Relaxed point defects in Ba3Ta2O8 (R-3m)

Each is one defect in a periodic cell, named by the atoms that it adds and removes. Nearby atoms may have rearranged, and its site needn't be the most stable one. Unless it was free, the lattice is the bulk crystal's, which may come from another functional.

N in place of one O atom (Ba12NO31Ta8, charge +3), loosely relaxed in r2SCAN:
52
Lattice="-6.0735 -3.5065 7.1148 0 7.0131 7.1148 -6.0735 3.5065 -7.1148" pbc="T T T"
O -7.386 2.518 -4.733
Ba -5.847 3.036 -2.449
O -5.161 5.618 -2.314
O -8.682 3.405 -1.97
O -4.236 0.972 -1.81
Ta -6.329 6.934 -1.686
Ta -9 1.641 -1.442
Ta -2.741 1.84 -1.1
Ba -3.595 5.397 0.102
Ba -9.01 5.019 0.192
O -6.158 6.887 0.16
O -9.329 1.725 0.358
O -1.227 2.173 0.485
O -3.89 2.48 0.594
N -5.332 2.677 0.56
O -5.856 1.733 1.529
O -10.898 3.787 1.956
O -9.004 6.948 2.058
O -3.344 7.22 2.163
O -4.277 -0.827 2.269
O -7.562 4.094 2.265
O -10.47 -0.511 2.401
O -4.525 4.716 2.4
Ta -5.847 3.451 2.539
Ba -6.028 6.976 2.811
Ba -2.787 1.503 2.942
Ba -9.261 1.841 2.961
O -5.319 2.279 4.076
Ba -6.038 -0.343 4.221
Ba -2.881 5.602 4.307
Ba -9.026 5.302 4.387
O -6.101 4.726 4.567
O -2.009 3.007 4.973
O -8.81 -0.049 5.177
O -7.504 7.638 5.154
O -8.021 2.966 5.463
Ta -6.206 3.164 5.652
O -5.81 1.2 6.485
O -9.411 5.547 6.925
O -2.696 5.77 6.935
Ba -5.829 6.597 7.045
Ba -11.954 6.772 7.025
O -5.6 3.895 7.245
Ta -6.349 0.289 8.05
Ta -2.818 5.264 8.712
Ta -9.127 5.455 8.749
O -7.493 1.385 8.94
O -7.393 5.976 9.212
Ba -5.924 3.499 9.836
O -5.921 1.624 11.915
O -4.457 4.448 11.988
O -7.483 4.418 12.193

N in place of one O atom (Ba12NO31Ta8, atomic moments summing to 0.7 μB), loosely relaxed in r2SCAN:
52
Lattice="-6.0735 -3.5065 7.1148 0 7.0131 7.1148 -6.0735 3.5065 -7.1148" pbc="T T T"
Ba -6.099 3.525 -2.937
O -3.354 3.46 -2.242
O -7.419 1.116 -2.091
Ta -9.077 1.773 -1.556
Ta -3.039 1.758 -1.573
Ta -6.049 7.005 -1.543
N -6.074 3.926 -0.29
Ba -3.193 5.167 -0.003
Ba -8.953 5.291 -0.007
O -9.244 1.737 0.277
O -2.97 1.927 0.257
O -6.063 6.729 0.288
Ta -6.088 3.537 1.61
O -5.861 1.736 1.975
O -1.645 -0.591 2.065
O -1.592 4.251 2.099
O -2.881 7.015 2.137
O -4.677 9.44 2.096
O -7.716 -0.725 2.217
O -11.879 1.842 2.24
O -7.734 4.13 2.24
O -8.748 7.061 2.18
O -4.678 4.524 2.307
Ba -3.047 1.789 2.83
Ba -9.085 1.738 2.866
Ba -6.019 7.021 2.883
Ba -6.024 0.02 4.246
Ba -9.144 5.288 4.235
Ba -2.98 5.234 4.272
O -1.423 2.592 4.845
O -7.486 -2.417 4.93
O -3.168 0.011 4.94
O -10.504 2.884 4.898
O -6.342 5.181 4.855
O -7.464 2.336 5.033
O -4.494 2.747 4.986
O -4.412 7.628 5.025
O -0.155 5.287 5.101
Ta -6.1 3.483 5.569
O -6.038 -0.203 6.815
O -3.133 5.202 6.835
O -9 5.341 6.815
Ba -5.98 -3.289 7.097
Ba -6.097 6.765 7.102
O -6.094 3.74 7.393
Ta -6.046 0.034 8.641
Ta -9.109 5.26 8.65
Ta -3.012 5.27 8.666
O -4.688 1.185 9.181
O -4.632 5.92 9.31
Ba -6.104 3.51 9.966
O -4.383 4.243 11.981

N in place of one O atom (Ba12NO31Ta8, charge +2, atomic moments summing to 0.7 μB), loosely relaxed in r2SCAN:
52
Lattice="-6.0735 -3.5065 7.1148 0 7.0131 7.1148 -6.0735 3.5065 -7.1148" pbc="T T T"
O -4.514 2.789 -5.039
O -6.074 5.308 -4.896
O -7.551 2.571 -4.805
Ba -6.091 3.536 -2.815
Ta -3.06 1.737 -1.597
Ta -6.12 7.035 -1.613
Ta -9.768 2.108 -1.35
N -8.023 1.213 -0.811
O -5.791 3.81 -0.29
Ba -3.269 5.407 -0.017
O -2.853 1.487 0.222
O -6.192 7.121 0.233
O -8.734 1.565 0.317
Ta -6.076 3.557 1.515
O -5.924 1.772 2.035
O -7.541 -0.958 2.053
O -7.709 4.263 2.055
O -10.689 4.36 2.167
O -4.539 -0.914 2.297
O -4.689 4.528 2.281
O -9.03 6.997 2.287
O -3.182 7.069 2.262
Ba -3.054 1.808 2.775
Ba -6.001 6.985 2.82
Ba -9.183 1.79 2.909
Ba -6.275 0.148 4.108
Ba -2.957 5.223 4.239
Ba -9.161 5.249 4.277
O -3.103 0.033 4.822
O -4.548 2.804 4.817
O -10.665 2.67 4.883
O -1.571 2.679 4.881
O -8.972 0.01 4.995
O -7.537 2.53 4.973
O -6.314 5.339 4.956
O -4.705 8.056 4.959
Ta -6.085 3.567 5.507
O -5.26 -0.544 6.725
O -9.207 4.934 6.822
O -2.968 5.223 6.95
Ba -3.045 2.095 7.109
Ba -0.292 6.819 7.112
Ba -5.788 6.853 7.195
O -5.783 3.504 7.328
Ta -5.971 -0.087 8.5
Ta -9.143 5.263 8.634
O -7.552 0.813 8.82
Ta -3.01 5.241 8.81
Ba -6.125 3.511 9.889
O -7.708 4.294 11.936
O -4.542 4.311 11.945
O -6.187 1.754 11.968

N in place of one O atom (Ba12NO31Ta8, charge +1), loosely relaxed in r2SCAN:
52
Lattice="-6.0735 -3.5065 7.1148 0 7.0131 7.1148 -6.0735 3.5065 -7.1148" pbc="T T T"
O -6.145 5.364 -4.881
O -4.746 2.549 -4.813
O -7.632 2.646 -4.833
Ba -6.19 3.567 -2.806
O -7.413 5.993 -2.112
O -7.572 1.071 -1.914
Ta -9.234 1.79 -1.485
O -3.757 3.529 -1.542
Ta -6.012 7.082 -1.541
Ta -3.257 1.565 -1.21
N -4.618 3.074 -0.428
O -9.641 1.534 0.294
O -5.725 6.877 0.271
O -2.883 0.722 0.399
Ta -5.678 3.438 1.216
O -7.476 3.906 1.184
O -5.631 1.806 2.059
O -1.595 4.433 2.087
O -10.681 4.541 2.145
O -7.809 -0.442 2.231
O -4.728 4.657 2.211
O -8.865 7.045 2.232
Ba -9.02 2.082 2.682
Ba -2.957 1.689 2.872
Ba -6.109 7.081 2.851
Ba -6.062 -0.009 4.237
Ba -3.018 5.224 4.268
Ba -9.256 5.453 4.341
O -4.504 2.868 4.842
O -10.499 2.969 4.835
O -6.538 5.185 4.768
O -7.491 2.306 4.866
O -7.702 -2.094 5.021
O -3.208 0.056 5.049
O -4.429 7.463 5.04
Ta -6.16 3.483 5.408
O -6.084 -0.046 6.834
O -2.907 4.821 6.835
O -9.097 5.286 6.954
Ba -3.159 1.998 7.062
Ba -6.201 6.708 7.116
Ba -6.123 -3.319 7.161
Ba -9.086 2.192 7.177
O -6.202 3.603 7.256
Ta -3.005 5.246 8.638
Ta -6.102 0.077 8.663
Ta -9.184 5.441 8.798
O -4.693 5.826 9.203
O -8.891 3.72 9.428
Ba -6.17 3.547 9.937
O -4.51 4.334 11.913
O -6.252 1.842 12.144

One interstitial Co atom (Ba12CoO32Ta8, charge +1, atomic moments summing to 1.9 μB), loosely relaxed in r2SCAN:
53
Lattice="-6.0735 -3.5065 7.1148 0 7.0131 7.1148 -6.0735 3.5065 -7.1148" pbc="T T T"
O -7.433 2.513 -4.934
O -6.165 5.33 -4.907
Ba -5.985 3.552 -2.882
O -3.274 3.475 -2.034
O -7.447 1.223 -1.922
Ta -3.012 1.689 -1.559
Ta -9.208 1.869 -1.599
Ta -6.107 7.01 -1.517
O -6.382 3.834 -0.302
Ba -0.091 0.132 -0.014
Co -7.205 1.956 -0.035
O -2.871 1.398 0.256
O -9.242 2.149 0.256
O -6.009 6.881 0.324
Ta -6.119 3.631 1.547
O -6.414 1.775 1.843
O -10.454 -0.657 2.017
O -4.413 4.143 2.071
O -10.601 4.38 2.129
O -9.032 6.995 2.243
O -4.423 -0.921 2.254
O -7.473 4.581 2.327
O -3.225 7.036 2.279
Ba -9.183 1.74 2.843
Ba -2.958 1.779 2.794
Ba -6.091 7.06 2.918
Ba -6.124 0.043 4.168
Ba -3.009 5.187 4.225
Ba -9.178 5.214 4.293
O -3.319 0.027 4.78
O -4.567 2.611 4.815
O -7.554 2.441 4.902
O -1.541 2.639 4.94
O -10.647 2.728 4.885
O -6.132 5.165 4.865
O -10.486 7.642 4.994
O -4.473 7.721 4.973
Ta -6.082 3.416 5.49
O -6.011 -0.162 6.76
O -8.945 4.903 6.831
O -3.094 5.158 6.862
Ba -3.034 1.766 7.094
Ba -9.166 1.916 7.098
Ba -5.723 6.477 7.11
O -5.933 3.49 7.333
Ta -6.052 0.025 8.6
Ta -9.064 5.207 8.646
Ta -2.928 5.213 8.705
O -7.52 1.019 9.156
O -7.454 5.947 9.198
Ba -6.023 3.463 9.967
O -7.514 4.548 11.932
O -6.203 1.765 12.153

One interstitial Co atom (Ba12CoO32Ta8, charge -1), loosely relaxed in r2SCAN:
53
Lattice="-6.0735 -3.5065 7.1148 0 7.0131 7.1148 -6.0735 3.5065 -7.1148" pbc="T T T"
O -7.682 2.697 -4.9
Ba -6.11 3.349 -2.829
O -7.443 5.715 -2.148
O -3.19 3.465 -1.973
Ta -6.089 6.891 -1.67
Ta -9.185 1.632 -1.468
Ta -3.116 1.675 -1.467
O -6.026 3.246 -0.27
Ba -6.155 10.139 -0.067
Ba -9.088 5.097 -0.001
O -5.93 6.987 0.17
O -3.418 1.478 0.336
O -8.677 1.66 0.4
Co -10.489 1.953 0.689
Ta -6.053 3.393 1.567
O -8.852 6.978 2.05
O -1.652 4.053 2.101
O -7.613 4.238 2.12
O -4.648 4.478 2.095
O -2.86 6.992 2.159
O -4.671 9.407 2.23
O -4.622 -1.059 2.254
O -7.699 -0.798 2.303
O -5.944 1.726 2.397
Ba -2.982 1.72 2.842
Ba -6.13 6.911 2.807
Ba -8.809 1.644 3.035
Ba -9.068 5.222 4.244
Ba -3.133 5.192 4.236
Ba -5.953 -0.146 4.464
O -10.577 2.709 4.776
O -0.366 5.097 4.834
O -4.484 7.757 4.815
O -3.172 -0.161 4.918
O -5.998 5.17 4.889
O -10.535 7.578 4.891
O -7.681 2.876 5.038
O -7.594 7.842 4.988
O -7.518 -2.473 5.13
O -4.429 2.759 5.057
Ta -6.042 3.496 5.698
O -6.286 1.197 6.756
O -2.961 5.391 6.832
O -9.19 5.306 6.87
Ba -9.149 1.836 7.114
Ba -6.072 6.941 7.145
O -6.055 4.061 7.464
Ta -6.036 0.264 8.387
O -6.084 -1.673 8.59
Ta -9.127 5.247 8.713
Ta -3.052 5.241 8.671
O -4.82 1.288 9.35
Ba -6.143 3.549 10.002

One interstitial Co atom (Ba12CoO32Ta8, charge -2, atomic moments summing to 1 μB), loosely relaxed in r2SCAN:
53
Lattice="-6.0735 -3.5065 7.1148 0 7.0131 7.1148 -6.0735 3.5065 -7.1148" pbc="T T T"
O -7.671 2.788 -5.013
Ba -6.133 3.512 -2.91
O -7.505 5.875 -2.178
O -3.305 3.417 -2.029
Ta -6.111 6.973 -1.631
Ta -3.124 1.635 -1.513
Ta -9.129 1.651 -1.524
O -6.138 3.43 -0.308
Ba -9.054 5.108 -0.031
Ba -3.067 5.242 0.008
Ba -6.042 10.306 -0.049
O -6.053 7.047 0.211
O -3.454 1.482 0.287
O -8.609 1.519 0.361
Co -10.428 2.05 0.547
Ta -6.115 3.403 1.536
O -1.72 3.812 1.947
O -11.722 1.875 2.015
O -8.831 7.014 2.04
O -7.679 4.197 2.14
O -4.7 4.464 2.097
O -2.833 6.919 2.157
O -4.664 9.331 2.246
O -4.59 -1.043 2.279
O -7.721 -0.844 2.341
O -5.947 1.709 2.295
Ba -3.099 1.693 2.82
Ba -6.13 6.922 2.841
Ba -8.911 1.613 3.004
Ba -3.15 5.089 4.226
Ba -9.047 5.205 4.254
Ba -5.937 -0.08 4.607
O -3.016 -0.144 4.834
O -10.427 7.553 4.812
O -4.403 7.596 4.786
O -10.583 2.755 4.891
O -6.077 5.071 4.868
O -0.354 5.188 4.865
O -7.7 2.772 5.014
O -7.503 7.838 4.974
O -7.471 -2.408 5.144
O -4.485 2.706 5.076
Ta -6.103 3.42 5.754
O -3.093 5.371 6.801
O -6.314 1.364 6.871
O -9.201 5.272 6.883
Ba -6.108 6.895 7.13
O -6.152 4.147 7.474
Ta -5.985 0.205 8.429
Ta -3.041 5.27 8.641
Ta -9.118 5.181 8.723
O -4.804 1.295 9.363
Ba -6.101 3.59 9.997

One interstitial Co atom (Ba12CoO32Ta8, atomic moments summing to 1.1 μB), loosely relaxed in r2SCAN:
53
Lattice="-6.0735 -3.5065 7.1148 0 7.0131 7.1148 -6.0735 3.5065 -7.1148" pbc="T T T"
O -4.659 2.443 -4.928
O -7.678 2.729 -4.895
Ba -6.074 3.349 -2.834
O -7.459 5.705 -2.192
O -3.2 3.471 -1.966
Ta -6.104 6.881 -1.718
Ta -9.134 1.596 -1.479
Ta -3.107 1.684 -1.457
O -6.073 3.264 -0.274
Ba -6.203 10.065 -0.11
Ba -9.054 5.169 -0.001
Ba -3.148 5.368 -0.016
O -5.96 6.993 0.123
O -3.417 1.499 0.346
O -8.666 1.655 0.402
Co -10.438 1.831 0.762
Ta -6.072 3.392 1.564
O -1.698 4.105 2.131
O -7.635 4.222 2.126
O -4.668 4.48 2.094
O -8.834 6.985 2.073
O -2.885 7.007 2.143
O -4.603 -1.044 2.264
O -7.678 -0.807 2.3
O -5.95 1.723 2.395
Ba -6.1 6.913 2.787
Ba -3.061 1.689 2.873
Ba -8.749 1.612 3.087
Ba -9.066 5.205 4.231
Ba -3.16 5.218 4.24
Ba -5.946 -0.159 4.459
O -10.586 2.702 4.738
O -0.38 5.09 4.789
O -4.47 7.764 4.82
O -6 5.184 4.892
O -10.525 7.581 4.921
O -7.566 7.858 4.943
O -3.215 -0.181 4.985
O -4.444 2.74 5.063
O -7.679 2.865 5.078
O -7.5 -2.456 5.15
Ta -6.039 3.514 5.698
O -6.289 1.117 6.773
O -2.922 5.382 6.846
O -9.158 5.329 6.851
Ba -6.031 6.934 7.153
O -6.009 4.036 7.474
Ta -6.133 0.294 8.439
O -6.021 -1.634 8.549
Ta -3.035 5.246 8.687
Ta -9.117 5.265 8.693
O -4.841 1.274 9.32
Ba -6.144 3.582 10.01

One interstitial Co atom (Ba12CoO32Ta8, charge +2, atomic moments summing to 2.9 μB), loosely relaxed in r2SCAN:
53
Lattice="-6.0735 -3.5065 7.1148 0 7.0131 7.1148 -6.0735 3.5065 -7.1148" pbc="T T T"
O -6.278 5.28 -4.949
Ba -5.855 3.487 -3.011
O -4.614 1.052 -2.112
O -7.562 1.286 -1.95
Ta -9.371 1.839 -1.704
Ta -2.967 1.72 -1.582
O -5.914 8.456 -1.514
Ta -6.062 6.643 -1.289
O -6.63 3.836 -0.522
Co -7.324 2.136 -0.188
Ba -0.162 0.098 0.008
O -2.859 1.501 0.245
O -9.319 2.098 0.152
O -5.791 6.035 0.53
Ta -6.033 4.048 1.353
O -6.432 2.109 1.5
O -10.43 -0.652 1.897
O -4.321 4.116 2.039
O -7.423 -0.997 2.089
O -10.506 4.178 2.164
O -9.16 6.931 2.21
O -7.431 9.398 2.178
O -4.445 -0.932 2.308
O -3.169 7.08 2.308
O -7.326 4.658 2.477
Ba -9.081 1.8 2.766
Ba -2.991 1.801 2.802
Ba -6.069 7.101 2.985
Ba -6.2 0.221 4.185
Ba -9.304 5.158 4.339
Ba -2.937 5.177 4.287
O -3.536 0.026 4.771
O -7.595 2.66 4.822
O -4.634 2.659 4.774
O -10.73 2.432 4.862
O -8.969 -0.012 4.971
O -1.602 2.686 5.042
O -5.942 5.35 4.954
Ta -6.092 3.564 5.447
O -6.076 0.03 6.809
O -8.794 4.801 6.833
O -3.17 5.215 6.897
Ba -3.322 1.75 7.018
Ba -8.873 1.885 7.129
Ba -5.647 6.675 7.162
O -5.946 3.402 7.288
Ta -9.006 5.223 8.619
Ta -6.049 0 8.662
Ta -2.981 5.166 8.733
O -7.401 1.084 9.324
Ba -6.067 3.545 9.912
O -7.634 4.227 11.957
O -4.555 4.082 12.063

One interstitial Co atom (Ba12CoO32Ta8, charge +3), loosely relaxed in r2SCAN:
53
Lattice="-6.0735 -3.5065 7.1148 0 7.0131 7.1148 -6.0735 3.5065 -7.1148" pbc="T T T"
Ba -6.35 3.271 -3.171
O -5.373 5.785 -3.022
O -4.67 1.342 -2.365
Ta -9.132 1.781 -1.587
Ta -5.977 6.655 -1.509
Ta -3.25 2.054 -1.439
O -6.751 3.08 -0.493
Ba -11.996 0.049 -0.043
Ba -6.204 0.43 -0.027
O -5.34 5.616 0.008
O -9.003 1.184 0.181
O -3.999 2.671 0.236
Ta -5.79 3.777 0.935
O -7.64 8.882 1.215
O -0.68 1.444 1.999
O -7.129 4.588 2.097
O -5.992 2.282 2.24
O -7.452 -0.714 2.342
O -4.187 -0.427 2.275
O -10.358 3.922 2.275
O -4.517 4.436 2.425
Ba -5.813 7.069 2.492
O -1.287 4.288 2.615
Ba -8.769 1.809 2.788
Ba -3.209 1.987 2.911
Co -5.98 3.795 3.5
Ba -8.891 5.405 4.212
Ba -5.95 0.092 4.461
O -5.971 5.382 4.586
Ba -3.122 5.368 4.557
O -7.77 7.965 4.567
O -7.385 3.16 4.77
O -4.682 -2.397 4.926
O -8.694 0.121 4.948
O -4.851 3.018 4.885
O -3.183 0.097 5.11
O -11.407 4.881 5.471
O -1.74 3.164 5.569
O -1.98 7.72 5.622
Ta -6.121 3.974 6.055
O -7.798 5.05 6.823
O -4.492 5.082 6.894
O -6.121 -0.065 7.227
Ba -3.469 1.685 7.209
Ba -8.492 1.624 7.381
O -6.093 2.872 7.55
Ta -3.4 5.186 8.494
Ta -8.67 5.26 8.558
O -10.41 5.837 8.822
Ta -6.011 -0.326 9.068
O -8.678 3.585 9.328
O -3.66 3.556 9.311
Ba -6.105 3.193 10.237

One interstitial Co atom (Ba12CoO32Ta8, charge -3), loosely relaxed in r2SCAN:
53
Lattice="-6.0735 -3.5065 7.1148 0 7.0131 7.1148 -6.0735 3.5065 -7.1148" pbc="T T T"
O -6.088 5.242 -4.984
O -7.607 2.483 -4.911
O -4.45 2.545 -4.776
Ba -6.323 3.477 -2.362
O -4.771 1.219 -1.815
Ta -2.959 1.577 -1.538
Ta -9.213 1.752 -1.549
Ta -5.924 6.915 -1.343
O -5.731 4.933 -0.241
Ba -5.995 10.379 0.037
O -2.401 1.367 0.202
O -9.501 1.157 0.317
Co -7.867 2.295 0.348
O -5.817 7.661 0.374
Ta -6.196 3.731 1.308
O -4.318 3.587 1.758
O -4.5 -0.567 1.898
O -6.76 2.008 2.109
O -3.27 6.82 2.129
O -10.46 4.217 2.184
O -7.292 4.969 2.201
Ba -2.832 1.668 2.721
Ba -9.28 1.494 2.927
Ba -6.084 7.217 2.922
Ba -5.956 0.146 4.165
Ba -2.951 4.951 4.191
Ba -9.043 5.122 4.237
O -3.153 -0.061 4.688
O -1.927 7.373 4.668
O -7.96 7.612 4.778
O -4.547 2.595 4.862
O -5.849 5.276 4.943
O -4.952 -2.287 5.032
O -7.557 2.733 4.98
O -1.447 2.679 5.042
O -10.43 2.757 4.979
O -8.695 -0.169 5.063
Ta -5.995 3.528 5.562
O -5.816 0.213 6.799
O -2.908 5.065 6.779
O -8.877 5.153 6.879
Ba -9.059 1.668 7.1
Ba -3.112 1.726 7.065
Ba -6.378 6.931 7.101
O -5.935 3.506 7.405
Ta -5.938 -0.024 8.623
Ta -3.096 5.283 8.6
Ta -9.116 5.081 8.711
O -7.41 0.936 9.226
O -3.405 3.599 9.306
O -7.54 5.778 9.408
Ba -6.027 3.436 10.048
O -5.926 1.575 12.012

One O vacancy (Ba12O31Ta8), loosely relaxed in r2SCAN:
51
Lattice="-6.0735 -3.5065 7.1148 0 7.0131 7.1148 -6.0735 3.5065 -7.1148" pbc="T T T"
Ba -6.074 3.517 -7.094
O -7.581 2.636 -4.845
O -4.565 2.638 -4.847
O -6.073 5.254 -4.846
Ba -6.071 3.511 -2.678
Ta -9.171 1.721 -1.504
Ta -2.975 1.719 -1.502
Ta -6.072 7.083 -1.506
O -9.438 1.563 0.317
O -2.704 1.554 0.317
O -6.073 7.371 0.317
Ta -6.07 3.507 1.603
O -6.076 1.717 2.036
O -7.622 4.407 2.03
O -4.519 4.399 2.047
O -7.612 -0.884 2.163
O -4.536 -0.884 2.161
O -10.644 4.376 2.162
O -1.499 4.379 2.161
O -9.104 7.037 2.167
O -3.045 7.036 2.163
Ba -9.171 1.716 2.867
Ba -2.972 1.719 2.87
Ba -6.073 7.086 2.871
Ba -6.073 -0.011 4.22
Ba -9.117 5.265 4.221
Ba -3.027 5.267 4.221
O -7.6 2.627 4.857
O -4.545 2.626 4.862
O -6.074 5.271 4.867
O -10.638 2.638 5.045
O -1.504 2.637 5.044
O -9.111 -0.011 5.056
O -3.038 -0.01 5.052
O -7.604 7.896 5.051
O -4.543 7.897 5.051
Ta -6.073 3.506 5.435
O -6.076 -0.031 6.824
O -9.137 5.267 6.824
O -3.011 5.264 6.826
Ba -8.989 1.833 7.103
Ba -3.157 1.836 7.106
Ba -6.074 6.87 7.105
O -6.077 3.498 7.284
Ta -6.073 -0.038 8.673
Ta -9.148 5.282 8.673
Ta -2.999 5.282 8.675
Ba -6.073 3.508 9.905
O -6.074 1.758 11.961
O -7.592 4.385 11.952
O -4.557 4.387 11.953

One O vacancy (Ba12O31Ta8, charge -2), loosely relaxed in r2SCAN:
51
Lattice="-6.0735 -3.5065 7.1148 0 7.0131 7.1148 -6.0735 3.5065 -7.1148" pbc="T T T"
O -7.59 2.724 -4.837
O -4.517 2.733 -4.834
O -6.05 5.374 -4.746
Ba -6.07 3.51 -2.493
O -8.932 3.472 -1.991
O -3.201 3.455 -1.992
Ta -9.112 1.683 -1.482
Ta -3.034 1.668 -1.466
Ta -6.076 7.181 -1.43
Ba -9.012 5.342 -0.008
Ba -3.168 5.309 -0.009
O -9.438 1.42 0.32
O -2.652 1.393 0.33
O -6.018 7.924 0.292
Ta -6.092 3.373 1.492
O -1.524 4.463 2.04
O -6.156 1.592 2.073
O -4.456 4.034 2.106
O -7.743 4.051 2.068
O -10.671 4.533 2.07
O -3.232 7.036 2.098
O -8.928 7.062 2.132
O -7.597 -1.011 2.208
O -4.524 -0.941 2.208
Ba -6.066 7.121 2.753
Ba -9.174 1.732 2.874
Ba -2.951 1.756 2.881
Ba -6.082 -0.036 4.242
Ba -9.087 5.24 4.195
Ba -3.034 5.251 4.2
O -6.1 5.157 4.754
O -4.586 2.478 4.942
O -7.592 2.493 4.962
O -10.561 2.953 4.986
O -1.601 2.953 4.988
O -4.493 7.724 5.001
O -7.618 7.784 5.001
Ta -6.081 3.442 5.467
O -6.043 -0.249 6.834
O -3.088 5.312 6.817
O -9.028 5.357 6.803
Ba -6.087 6.843 7.108
Ba -6.062 -3.375 7.155
O -6.065 3.616 7.305
Ta -9.172 5.3 8.646
Ta -6.07 0.027 8.661
Ta -2.963 5.32 8.662
Ba -6.06 3.537 9.898
O -6.123 1.823 11.908
O -7.61 4.472 11.93
O -4.535 4.474 11.921

One O vacancy (Ba12O31Ta8, charge -4), loosely relaxed in r2SCAN:
51
Lattice="-6.0735 -3.5065 7.1148 0 7.0131 7.1148 -6.0735 3.5065 -7.1148" pbc="T T T"
O -7.621 2.608 -4.803
O -4.53 2.608 -4.812
O -6.075 5.285 -4.82
Ba -6.068 3.48 -2.328
Ta -9.155 1.728 -1.419
Ta -2.996 1.731 -1.419
Ta -6.073 7.036 -1.429
Ba -6.069 0.116 -0.026
Ba -9.034 5.215 -0.013
Ba -3.092 5.224 -0.022
Ba -6.081 10.492 0.017
O -9.824 1.421 0.309
O -2.345 1.431 0.315
O -6.076 7.721 0.315
Ta -6.062 3.528 1.389
O -7.599 -0.85 2.123
O -4.556 -0.867 2.13
O -6.038 1.795 2.145
O -10.63 4.366 2.11
O -7.547 4.423 2.147
O -4.571 4.414 2.144
O -1.507 4.381 2.118
O -9.147 7.014 2.101
O -2.992 7.019 2.101
Ba -9.173 1.729 2.797
Ba -2.991 1.738 2.809
Ba -6.075 7.05 2.823
Ba -6.076 0.023 4.214
Ba -9.126 5.278 4.229
Ba -3.016 5.287 4.234
O -7.588 2.631 4.9
O -4.553 2.631 4.918
O -6.07 5.261 4.934
O -8.913 -0.054 4.973
O -3.24 -0.056 4.978
O -10.565 2.801 4.972
O -1.58 2.802 4.972
O -7.732 7.735 4.963
O -4.418 7.741 4.957
Ta -6.074 3.505 5.516
O -6.088 -0.03 6.795
O -9.167 5.305 6.818
O -2.983 5.315 6.824
O -6.087 3.48 7.361
Ta -6.076 -0.042 8.642
Ta -9.132 5.282 8.661
Ta -3.016 5.28 8.668
Ba -6.075 3.503 9.939
O -6.074 1.699 11.929
O -7.655 4.335 11.925
O -4.495 4.336 11.92

One O vacancy (Ba12O31Ta8, charge -3, atomic moments summing to 0.4 μB), loosely relaxed in r2SCAN:
51
Lattice="-6.0735 -3.5065 7.1148 0 7.0131 7.1148 -6.0735 3.5065 -7.1148" pbc="T T T"
O -7.595 2.68 -4.822
O -4.509 2.691 -4.826
O -6.057 5.354 -4.756
Ba -6.076 3.504 -2.376
Ta -9.135 1.709 -1.453
Ta -3.013 1.699 -1.442
Ta -6.076 7.122 -1.427
Ba -9.025 5.235 -0.013
Ba -3.159 5.209 -0.012
O -9.656 1.469 0.322
O -2.465 1.461 0.328
O -5.998 7.85 0.298
Ta -6.096 3.403 1.413
O -6.148 1.643 2.085
O -4.525 4.141 2.138
O -7.675 4.156 2.119
O -1.522 4.443 2.072
O -10.677 4.508 2.101
O -8.961 7.031 2.092
O -3.187 7.007 2.068
O -7.582 -1.005 2.188
O -4.537 -0.937 2.177
Ba -6.061 7.115 2.784
Ba -9.16 1.735 2.853
Ba -2.975 1.762 2.855
Ba -6.076 -0.012 4.239
Ba -9.086 5.265 4.207
Ba -3.028 5.271 4.214
O -6.098 5.202 4.792
O -4.581 2.547 4.941
O -9.052 -0.058 5.006
O -3.094 -0.048 5.002
O -7.596 2.557 4.971
O -10.569 2.876 4.99
O -1.599 2.876 4.999
O -4.454 7.722 4.989
O -7.675 7.76 4.985
Ta -6.08 3.485 5.494
O -6.05 -0.141 6.824
O -9.051 5.394 6.806
O -3.024 5.367 6.818
Ba -6.087 6.924 7.093
Ba -6.068 -3.417 7.155
O -6.045 3.654 7.331
Ta -9.155 5.281 8.648
Ta -6.074 0.011 8.663
Ta -2.972 5.302 8.662
Ba -6.062 3.53 9.914
O -6.133 1.762 11.908
O -7.636 4.39 11.933
O -4.51 4.392 11.926

One O vacancy (Ba12O31Ta8, charge -1, atomic moments summing to 0.4 μB), loosely relaxed in r2SCAN:
51
Lattice="-6.0735 -3.5065 7.1148 0 7.0131 7.1148 -6.0735 3.5065 -7.1148" pbc="T T T"
O -7.582 2.72 -4.841
O -4.534 2.727 -4.837
O -6.055 5.36 -4.74
Ba -6.074 3.528 -2.581
O -8.934 3.482 -2
O -3.214 3.464 -1.994
Ta -9.112 1.695 -1.485
Ta -3.027 1.677 -1.477
Ta -6.075 7.205 -1.468
Ba -3.107 5.314 -0.008
O -2.686 1.438 0.327
O -9.424 1.462 0.323
O -6.032 7.79 0.301
Ta -6.091 3.373 1.539
O -6.142 1.594 2.052
O -7.712 4.128 2.066
O -4.467 4.098 2.093
O -10.672 4.521 2.088
O -1.518 4.46 2.065
O -3.233 7.033 2.108
O -8.93 7.057 2.13
O -7.601 -1.011 2.204
O -4.526 -0.953 2.195
Ba -6.07 7.105 2.805
Ba -9.17 1.727 2.879
Ba -2.959 1.751 2.881
Ba -6.073 -0.049 4.241
Ba -9.091 5.256 4.199
Ba -3.037 5.264 4.201
O -6.097 5.166 4.755
O -4.58 2.482 4.928
O -7.591 2.489 4.951
O -10.582 2.895 5.006
O -1.573 2.888 5.02
O -7.602 7.806 5.021
O -4.517 7.758 5.025
Ta -6.08 3.441 5.446
O -6.048 -0.217 6.841
O -9.045 5.347 6.809
O -3.065 5.313 6.813
Ba -3.005 1.834 7.108
Ba -6.09 6.778 7.096
Ba -6.064 -3.386 7.156
O -6.056 3.619 7.284
Ta -6.071 0.019 8.673
Ta -9.179 5.294 8.654
Ta -2.958 5.314 8.659
Ba -6.057 3.55 9.886
O -6.104 1.841 11.911
O -7.607 4.466 11.929
O -4.53 4.468 11.926
